Relaxed structures from a DFT study of SiH3(NMe2) adsorbed on bare bixbyite In2O3(111)

They can include metastable forms and reference structures, such as a clean host or a free molecule. Learned potentials proposed many of the starting structures, and made any amorphous part.

A slab (C2H9In48NO72Si), relaxed in r2SCAN+rVV10 with the first 40 atoms held:
133
Lattice="14.3236 0 0 -7.1618 12.4046 0 0 0 29" pbc="T T F"
O -0.072 6.263 5
O 1.769 9.211 5
O -1.705 9.331 5
O 3.417 6.011 5.369
O -3.668 6.436 5.37
O 0.243 12.359 5.369
O 10.505 0.03 5.508
O 8.788 2.981 5.468
O 1.933 3.287 5.507
O 5.347 3.3 5.468
O 7.343 6.12 5.468
O 9.039 9.083 5.508
In -0.003 8.268 5.784
In 6.966 1.944 5.857
In 9.152 5.06 5.857
In 5.36 5.396 5.857
In -1.804 5.543 5.966
In 3.259 8.071 5.965
In -1.462 11.191 5.966
In 10.611 2.016 6.104
In 3.6 2.203 6.105
In 1.517 5.307 6.093
In 7.268 8.181 6.105
In -3.327 8.433 6.094
In 1.802 11.065 6.093
In 0.326 2.225 6.333
In -5.4 11.005 6.333
In 5.066 11.575 6.333
O 1.904 0.682 6.372
O 12.775 1.308 6.37
O 6.798 10.41 6.373
O 5.116 0.781 6.595
O 11.085 4.04 6.595
O 5.277 7.579 6.595
O -0.346 4.232 6.854
O 3.665 9.989 6.854
O -3.326 10.585 6.854
O 1.596 7.308 7.069
O -1.633 7.364 7.07
O 0.03 10.133 7.069
O 7.23 2.212 7.941
O 5.441 5.058 7.964
O 8.814 5.148 7.955
O 10.527 1.814 8.233
O 3.462 2.383 8.228
O 7.475 8.205 8.238
O 1.943 4.888 8.375
O -3.928 8.288 8.358
O 1.976 11.642 8.367
O 0.313 1.992 8.471
O -5.606 11.141 8.463
O 5.271 11.671 8.473
In 5.339 1.292 8.737
In 2.045 0.823 8.833
In 12.587 1.36 8.826
In 10.534 3.987 8.755
In 5.595 7.113 8.776
In 6.844 10.214 8.815
In 0.009 4.145 8.979
In 7.164 4.129 8.966
In -3.599 10.333 8.964
In 3.562 10.326 8.976
In 1.761 6.923 9.148
In -2.05 7.437 9.112
In 0.281 10.464 9.113
In 8.716 1.147 9.174
In 3.796 4.271 9.19
In 8.972 6.975 9.184
O -1.607 9.523 9.45
O -0.308 6.284 9.486
O 1.878 9.007 9.499
O -1.927 3.402 9.583
O 5.167 9.018 9.605
O -3.257 12.373 9.579
O 6.82 0.099 9.676
O 10.849 5.885 9.717
O 3.825 6.441 9.819
O 5.531 3.09 9.969
O 8.871 3.214 9.985
O 7.125 6.068 9.964
O 1.623 0.883 10.885
O 12.725 0.951 10.874
O 7.131 10.541 10.862
O 0.354 4.042 11.104
O -3.871 10.083 11.082
O 3.507 10.63 11.122
O 9.054 0.665 11.324
O 3.24 4.114 11.294
O 9.198 7.477 11.371
O 0.264 10.347 11.402
O 1.552 7.015 11.546
In -0.308 6.057 11.623
O -1.904 7.592 11.592
In -1.807 9.674 11.588
In 1.986 9.192 11.658
In 7.024 0.086 11.801
In 10.737 6.062 11.847
In 5.366 9.618 11.814
In -1.516 2.965 11.851
In 3.699 6.083 11.938
In -3.855 12.22 11.867
In 11.059 0.191 11.964
In 1.797 2.7 11.992
In 8.601 9.463 11.977
In 8.971 2.854 12.08
In 5.181 3.131 12.07
In 7.375 6.285 12.064
In 7.161 12.398 12.158
O -1.916 4.986 12.444
O 5.619 5.181 12.395
O 6.998 2.107 12.485
O 9.005 4.948 12.475
O 6.861 8.285 12.527
O -1.905 11.579 12.462
O 3.661 1.794 12.61
O 10.911 2.243 12.581
O 3.774 8.221 12.662
O 0.06 1.993 12.949
O 5.394 11.451 12.94
O -5.482 11.312 12.957
H 3.438 6.176 13.8
N 1.927 9.426 13.947
H 2.107 11.543 13.976
Si 2.933 7.849 14.113
H 0.028 8.526 14.145
H 3.657 10.661 14.082
H 0.026 10.301 14.231
H 1.677 7.098 14.4
C 2.608 10.65 14.386
C 0.575 9.396 14.513
H 3.779 8.032 15.311
H 2.574 10.743 15.477
H 0.599 9.341 15.608

A slab (C2H9In48NO72Si), relaxed in r2SCAN+rVV10 with the first 40 atoms held:
133
Lattice="14.3236 0 0 -7.1618 12.4046 0 0 0 29" pbc="T T F"
O -0.072 6.263 5
O 1.769 9.211 5
O -1.705 9.331 5
O 3.417 6.011 5.369
O -3.668 6.436 5.37
O 0.243 12.359 5.369
O 10.505 0.03 5.508
O 8.788 2.981 5.468
O 1.933 3.287 5.507
O 5.347 3.3 5.468
O 7.343 6.12 5.468
O 9.039 9.083 5.508
In -0.003 8.268 5.784
In 6.966 1.944 5.857
In 9.152 5.06 5.857
In 5.36 5.396 5.857
In -1.804 5.543 5.966
In 3.259 8.071 5.965
In -1.462 11.191 5.966
In 10.611 2.016 6.104
In 3.6 2.203 6.105
In 1.517 5.307 6.093
In 7.268 8.181 6.105
In -3.327 8.433 6.094
In 1.802 11.065 6.093
In 0.326 2.225 6.333
In -5.4 11.005 6.333
In 5.066 11.575 6.333
O 1.904 0.682 6.372
O 12.775 1.308 6.37
O 6.798 10.41 6.373
O 5.116 0.781 6.595
O 11.085 4.04 6.595
O 5.277 7.579 6.595
O -0.346 4.232 6.854
O 3.665 9.989 6.854
O -3.326 10.585 6.854
O 1.596 7.308 7.069
O -1.633 7.364 7.07
O 0.03 10.133 7.069
O 8.794 5.151 7.947
O 7.216 2.192 7.959
O 5.452 5.054 7.957
O 10.522 1.81 8.229
O 3.474 2.378 8.236
O 7.487 8.206 8.233
O 1.939 4.86 8.361
O -3.911 8.298 8.372
O 1.965 11.641 8.37
O 0.308 1.983 8.463
O -5.588 11.135 8.472
O 5.278 11.68 8.47
In 10.528 3.98 8.744
In 2.046 0.823 8.815
In 5.355 1.289 8.765
In 12.583 1.36 8.834
In 5.6 7.127 8.754
In 6.85 10.22 8.825
In 0.002 4.127 8.967
In 7.159 4.137 8.969
In -3.568 10.331 8.982
In 3.571 10.338 8.976
In 1.74 6.907 9.112
In -2.046 7.433 9.124
In 0.29 10.46 9.132
In 8.72 1.148 9.182
In 3.792 4.282 9.189
In 8.97 6.974 9.179
O -0.296 6.26 9.455
O 1.871 8.995 9.48
O -1.575 9.537 9.512
O -1.933 3.398 9.581
O 5.178 9.033 9.58
O -3.249 12.378 9.594
O 10.831 5.863 9.686
O 3.8 6.458 9.713
O 6.832 0.079 9.758
O 5.509 3.123 9.98
O 8.869 3.228 9.979
O 7.1 6.073 9.985
O 1.612 0.915 10.864
O 12.734 0.961 10.885
O 7.13 10.545 10.874
O 0.346 4.024 11.087
O -3.81 10.115 11.12
O 3.486 10.684 11.1
O 9.106 0.719 11.312
O 9.21 7.495 11.334
O 3.238 4.235 11.354
O -1.933 7.497 11.446
In -0.328 6.02 11.593
O 1.534 6.964 11.585
In 2.078 9.102 11.61
O 0.331 10.265 11.562
In -1.781 9.589 11.678
In 10.729 6.044 11.811
In 3.707 6.258 11.843
In -3.877 12.264 11.814
In 7.166 0.102 11.879
In -1.514 2.958 11.865
In 5.352 9.605 11.851
In 11.076 0.199 11.99
In 1.804 2.734 11.983
In 8.623 9.478 11.959
In 8.987 2.894 12.081
In 5.181 3.216 12.079
In 7.359 6.33 12.082
In 14.32 0.001 12.165
O 7.005 2.187 12.449
O 3.805 8.243 12.442
O -1.926 4.97 12.463
O 8.985 4.985 12.479
O 5.536 5.298 12.475
O -1.893 11.702 12.515
O 3.667 1.837 12.559
O 10.917 2.263 12.601
O 6.919 8.319 12.576
O -5.46 11.339 12.944
O 0.08 2.003 12.956
O 5.396 11.455 12.951
N -1.825 9.566 13.942
H -0.036 11.953 13.879
H 0.163 8.883 14.129
H -3.908 9.944 14.118
H -1.085 7.615 14.241
H -3.439 8.211 14.175
Si -1.477 11.371 14.257
C -0.832 8.646 14.513
C -3.16 9.229 14.476
H -2.65 12.153 14.736
H -0.801 8.724 15.604
H -3.162 9.264 15.572
H -0.856 11.089 15.619

A slab (C2H9In48NO72Si), relaxed in r2SCAN+rVV10 with the first 40 atoms held:
133
Lattice="14.3236 0 0 -7.1618 12.4046 0 0 0 29" pbc="T T F"
O -0.072 6.263 5
O 1.769 9.211 5
O -1.705 9.331 5
O 3.417 6.011 5.369
O -3.668 6.436 5.37
O 0.243 12.359 5.369
O 10.505 0.03 5.508
O 8.788 2.981 5.468
O 1.933 3.287 5.507
O 5.347 3.3 5.468
O 7.343 6.12 5.468
O 9.039 9.083 5.508
In -0.003 8.268 5.784
In 6.966 1.944 5.857
In 9.152 5.06 5.857
In 5.36 5.396 5.857
In -1.804 5.543 5.966
In 3.259 8.071 5.965
In -1.462 11.191 5.966
In 10.611 2.016 6.104
In 3.6 2.203 6.105
In 1.517 5.307 6.093
In 7.268 8.181 6.105
In -3.327 8.433 6.094
In 1.802 11.065 6.093
In 0.326 2.225 6.333
In -5.4 11.005 6.333
In 5.066 11.575 6.333
O 1.904 0.682 6.372
O 12.775 1.308 6.37
O 6.798 10.41 6.373
O 5.116 0.781 6.595
O 11.085 4.04 6.595
O 5.277 7.579 6.595
O -0.346 4.232 6.854
O 3.665 9.989 6.854
O -3.326 10.585 6.854
O 1.596 7.308 7.069
O -1.633 7.364 7.07
O 0.03 10.133 7.069
O 7.234 2.192 7.968
O 5.457 5.051 7.951
O 8.807 5.14 7.964
O 10.511 1.827 8.244
O 3.46 2.379 8.227
O 7.489 8.195 8.228
O 1.925 4.863 8.359
O -3.913 8.295 8.361
O 1.987 11.65 8.386
O 0.284 1.974 8.478
O -5.592 11.135 8.459
O 5.28 11.677 8.476
In 5.601 7.116 8.748
In 2.044 0.819 8.816
In 5.358 1.287 8.757
In 10.52 3.983 8.77
In 6.855 10.209 8.808
In 12.556 1.343 8.878
In -0.005 4.129 8.964
In 7.16 4.127 8.982
In -3.579 10.336 8.97
In 3.575 10.335 8.978
In 1.734 6.903 9.112
In -2.05 7.443 9.115
In 0.312 10.454 9.115
In 8.733 1.151 9.24
In 3.788 4.28 9.168
In 8.972 6.977 9.186
O -0.314 6.275 9.479
O 1.872 8.985 9.48
O -1.562 9.53 9.481
O -1.934 3.394 9.602
O 5.176 9.022 9.57
O -3.246 12.379 9.578
O 6.846 0.057 9.72
O 10.856 5.879 9.706
O 3.795 6.449 9.707
O 5.491 3.123 9.96
O 7.095 6.071 9.982
O 8.857 3.228 10.052
O 7.143 10.521 10.846
O 1.605 0.88 10.857
O 12.574 0.964 10.958
O 0.359 4.037 11.083
O -3.835 10.088 11.082
O 3.477 10.643 11.108
O 3.221 4.215 11.334
O 9.209 7.505 11.317
O 9.077 0.748 11.402
In -0.333 6.048 11.612
O 1.543 6.946 11.582
O -1.911 7.583 11.577
In 2.087 9.07 11.616
In -1.77 9.661 11.616
O 0.365 10.252 11.587
In 7.058 0.054 11.845
In -1.458 2.969 11.826
In 10.717 6.071 11.834
In 3.706 6.236 11.836
In 5.372 9.557 11.82
In -3.84 12.224 11.852
In 1.799 2.702 11.964
In 8.627 9.476 11.968
In 10.996 0.066 12.133
In 5.104 3.198 12.059
In 7.342 6.331 12.082
In 7.154 12.379 12.135
In 8.802 2.914 12.185
O 6.833 2.09 12.398
O -1.929 4.979 12.429
O 3.817 8.214 12.446
O 8.962 5.028 12.479
O 5.521 5.274 12.464
O -1.886 11.567 12.454
O 3.623 1.811 12.583
O 6.925 8.305 12.584
O 10.962 2.458 12.728
O 0.079 1.98 12.925
O -5.463 11.329 12.939
O 5.464 11.369 12.926
H 9.054 2.49 14.015
H 8.144 0.702 14.106
H 1.442 11.369 14.225
N 10.213 0.332 14.408
Si 10.737 2.082 14.36
H 12.188 1.789 14.638
C 1.636 12.383 14.597
H 3.658 10.834 15.113
H 4.908 12.071 15.18
C 3.849 11.889 15.325
H 10.449 2.986 15.512
H 1.37 12.395 15.66
H 3.567 12.094 16.364

A slab (C2H9In48NO72Si), relaxed in r2SCAN+rVV10 with the first 40 atoms held:
133
Lattice="14.3236 0 0 -7.1618 12.4046 0 0 0 29" pbc="T T F"
O -0.072 6.263 5
O 1.769 9.211 5
O -1.705 9.331 5
O 3.417 6.011 5.369
O -3.668 6.436 5.37
O 0.243 12.359 5.369
O 10.505 0.03 5.508
O 8.788 2.981 5.468
O 1.933 3.287 5.507
O 5.347 3.3 5.468
O 7.343 6.12 5.468
O 9.039 9.083 5.508
In -0.003 8.268 5.784
In 6.966 1.944 5.857
In 9.152 5.06 5.857
In 5.36 5.396 5.857
In -1.804 5.543 5.966
In 3.259 8.071 5.965
In -1.462 11.191 5.966
In 10.611 2.016 6.104
In 3.6 2.203 6.105
In 1.517 5.307 6.093
In 7.268 8.181 6.105
In -3.327 8.433 6.094
In 1.802 11.065 6.093
In 0.326 2.225 6.333
In -5.4 11.005 6.333
In 5.066 11.575 6.333
O 1.904 0.682 6.372
O 12.775 1.308 6.37
O 6.798 10.41 6.373
O 5.116 0.781 6.595
O 11.085 4.04 6.595
O 5.277 7.579 6.595
O -0.346 4.232 6.854
O 3.665 9.989 6.854
O -3.326 10.585 6.854
O 1.596 7.308 7.069
O -1.633 7.364 7.07
O 0.03 10.133 7.069
O 7.215 2.202 7.955
O 5.451 5.05 7.956
O 8.808 5.157 7.955
O 10.521 1.812 8.238
O 3.468 2.387 8.232
O 7.49 8.201 8.233
O 1.928 4.865 8.37
O -3.915 8.295 8.367
O 1.98 11.645 8.374
O 0.293 1.975 8.475
O -5.596 11.138 8.468
O 5.286 11.675 8.469
In 5.602 7.12 8.749
In 2.045 0.826 8.816
In 5.345 1.293 8.751
In 10.531 3.983 8.755
In 6.855 10.213 8.818
In 12.569 1.337 8.883
In -0.005 4.128 8.973
In 7.157 4.138 8.966
In -3.58 10.336 8.971
In 3.583 10.352 8.984
In 1.737 6.91 9.117
In -2.05 7.442 9.118
In 0.308 10.457 9.118
In 8.713 1.149 9.187
In 3.789 4.281 9.19
In 8.974 6.975 9.191
O -0.313 6.277 9.477
O 1.893 8.999 9.477
O -1.571 9.533 9.471
O -1.934 3.381 9.597
O 5.181 9.025 9.573
O -3.256 12.379 9.576
O 6.818 0.066 9.7
O 10.854 5.875 9.712
O 3.801 6.454 9.711
O 5.509 3.118 9.986
O 8.857 3.232 9.977
O 7.099 6.072 9.985
O 1.633 0.917 10.865
O 12.665 0.899 10.947
O 7.117 10.545 10.874
O 0.34 4.039 11.092
O -3.835 10.092 11.09
O 3.538 10.687 11.124
O 9.009 0.712 11.325
O 9.211 7.492 11.342
O 3.231 4.229 11.351
O 0.36 10.268 11.541
In -0.328 6.046 11.614
O 1.544 6.969 11.574
O -1.906 7.59 11.568
In 2.095 9.108 11.607
In -1.761 9.669 11.605
In 7.042 0.1 11.83
In 10.723 6.066 11.843
In 3.703 6.248 11.841
In 5.37 9.554 11.81
In -3.829 12.245 11.846
In -1.536 2.963 11.85
In 1.798 2.735 11.982
In 8.627 9.485 11.974
In 0.027 0.017 12.12
In 10.961 0.192 12.109
In 8.938 2.895 12.075
In 5.162 3.214 12.089
In 7.355 6.32 12.086
O -1.93 4.992 12.447
O 3.815 8.23 12.437
O -1.876 11.59 12.441
O 6.965 2.159 12.489
O 10.884 2.326 12.537
O 8.968 4.984 12.485
O 5.528 5.291 12.475
O 3.659 1.835 12.575
O 6.928 8.308 12.567
O 0.061 2.006 12.933
O -5.455 11.349 12.929
O 5.5 11.381 13.015
H 2.8 9.986 13.945
H 1.412 11.126 14.023
N 3.336 12.009 14.252
C 2.404 10.888 14.428
H 9.004 1.03 14.707
H 5.287 9.931 14.834
Si 5.046 11.415 14.824
H 10.672 1.59 14.943
H 13.232 0.083 15.025
C 10.004 0.737 15.053
H 2.288 10.648 15.492
H 9.939 0.456 16.109
H 4.534 11.438 16.277

A slab (C2H9In48NO72Si), relaxed in r2SCAN+rVV10 with the first 40 atoms held:
133
Lattice="14.3236 0 0 -7.1618 12.4046 0 0 0 29" pbc="T T F"
O -0.072 6.263 5
O 1.769 9.211 5
O -1.705 9.331 5
O 3.417 6.011 5.369
O -3.668 6.436 5.37
O 0.243 12.359 5.369
O 10.505 0.03 5.508
O 8.788 2.981 5.468
O 1.933 3.287 5.507
O 5.347 3.3 5.468
O 7.343 6.12 5.468
O 9.039 9.083 5.508
In -0.003 8.268 5.784
In 6.966 1.944 5.857
In 9.152 5.06 5.857
In 5.36 5.396 5.857
In -1.804 5.543 5.966
In 3.259 8.071 5.965
In -1.462 11.191 5.966
In 10.611 2.016 6.104
In 3.6 2.203 6.105
In 1.517 5.307 6.093
In 7.268 8.181 6.105
In -3.327 8.433 6.094
In 1.802 11.065 6.093
In 0.326 2.225 6.333
In -5.4 11.005 6.333
In 5.066 11.575 6.333
O 1.904 0.682 6.372
O 12.775 1.308 6.37
O 6.798 10.41 6.373
O 5.116 0.781 6.595
O 11.085 4.04 6.595
O 5.277 7.579 6.595
O -0.346 4.232 6.854
O 3.665 9.989 6.854
O -3.326 10.585 6.854
O 1.596 7.308 7.069
O -1.633 7.364 7.07
O 0.03 10.133 7.069
O 7.211 2.205 7.975
O 5.436 5.044 7.976
O 8.8 5.145 7.959
O 10.51 1.819 8.239
O 7.482 8.213 8.247
O 3.485 2.377 8.258
O 1.932 4.859 8.415
O -3.914 8.293 8.378
O 1.972 11.64 8.386
O 0.311 1.991 8.497
O -5.588 11.144 8.488
O 5.281 11.677 8.483
In 5.366 1.297 8.744
In 10.523 3.991 8.746
In 2.045 0.83 8.789
In 12.568 1.371 8.793
In 5.588 7.125 8.76
In 6.848 10.222 8.812
In 7.153 4.137 8.977
In -0.024 4.159 8.965
In -3.578 10.316 8.952
In 3.573 10.334 8.979
In 1.739 6.916 9.114
In -2.05 7.433 9.114
In 0.295 10.453 9.108
In 8.716 1.146 9.192
In 3.798 4.269 9.218
In 8.968 6.957 9.156
O -0.306 6.304 9.52
O 1.862 8.995 9.527
O -1.587 9.535 9.529
O -1.942 3.406 9.589
O 5.196 9.037 9.63
O -3.246 12.369 9.57
O 6.817 0.057 9.73
O 10.854 5.878 9.723
O 3.791 6.424 9.77
O 8.859 3.228 10.004
O 7.093 6.072 9.986
O 5.505 3.118 10.062
O 1.71 0.897 10.932
O 12.682 0.985 10.861
O 7.18 10.605 10.893
O 0.316 4.06 11.092
O -3.895 10.117 11.134
O 3.486 10.696 11.11
O 9.198 7.463 11.314
O 9.035 0.713 11.357
O 3.292 4.109 11.521
O -1.941 7.583 11.638
In -0.339 6.072 11.657
O 1.553 6.953 11.662
In 2.076 9.116 11.664
In -1.75 9.647 11.661
O 0.342 10.279 11.666
In -3.778 12.204 11.692
In 7.067 0.075 11.85
In -1.576 2.991 11.837
In 10.719 6.046 11.854
In 3.665 6.285 11.887
In 8.597 9.407 11.889
In 5.335 9.617 11.867
In 11.029 0.201 11.996
In 1.716 2.77 11.96
In 14.234 0.053 12.053
In 8.962 2.881 12.097
In 7.379 6.362 12.069
In 5.295 3.379 12.173
O 6.966 2.134 12.543
O -1.933 4.979 12.482
O 8.959 4.977 12.523
O 5.54 5.445 12.498
O 3.807 8.275 12.503
O -1.919 11.609 12.451
O 10.896 2.252 12.622
O 6.931 8.362 12.613
O 3.571 1.651 12.918
O 0.052 1.99 12.94
O 5.406 11.481 12.948
O -5.482 11.34 13.055
H -5.487 11.385 14.018
H 2.943 4.308 14.418
Si 4.054 1.714 14.482
N 4.799 3.305 14.611
H 4.349 5.356 14.706
H 5.078 0.712 14.837
C 3.886 4.401 14.965
H 6.545 4.388 15.046
H 6.74 2.629 15.051
C 6.074 3.443 15.33
H 2.875 1.628 15.382
H 3.657 4.395 16.036
H 5.92 3.444 16.415
